Relaxed crystal structures

AgCu2NbTe4 (P-42m), relaxed in r2SCAN+rVV10:
{"group": "P-42m", "cell": {"a": 5.938, "c": 6.26}, "sites": [["Nb", "1a", 0, 0, 0], ["Ag", "1c", 0, 0, 0.5], ["Cu", "2e", 0.5, 0, 0], ["Te", "4n", 0.2638, 0.2638, 0.238]]}

AgCuAuTaTe4 (P-42m), relaxed in r2SCAN+rVV10:
{"group": "P-42m", "cell": {"a": 6.062, "c": 12.685}, "sites": [["Ta", "1a", 0, 0, 0], ["Ta", "1c", 0, 0, 0.5], ["Au", "2e", 0.5, 0, 0], ["Cu", "2f", 0.5, 0, 0.5], ["Ag", "2g", 0, 0, 0.257], ["Te", "4n", 0.2549, 0.2549, 0.128], ["Te", "4n", 0.2605, 0.2605, 0.6151]]}

AgAu2TaTe4 (P-42c), relaxed in r2SCAN+rVV10:
{"group": "P-42c", "cell": {"a": 6.287, "c": 12.36}, "sites": [["Ta", "2a", 0, 0, 0.25], ["Ag", "2b", 0.5, 0, 0.25], ["Au", "2d", 0, 0.5, 0.25], ["Au", "2e", 0, 0, 0], ["Te", "8n", 0.249, 0.2517, 0.376]]}

AgAu2TaTe4 (P3m1), relaxed in r2SCAN+rVV10:
{"group": "P3m1", "cell": {"a": 3.821, "c": 15.953}, "sites": [["Ta", "1a", 0, 0, 0], ["Te", "1b", "1/3", "2/3", 0.1086], ["Ag", "1b", "1/3", "2/3", 0.279], ["Te", "1c", "2/3", "1/3", 0.3914], ["Au", "1a", 0, 0, 0.5044], ["Te", "1b", "1/3", "2/3", 0.6171], ["Au", "1c", "2/3", "1/3", 0.7254], ["Te", "1c", "2/3", "1/3", 0.8919]]}
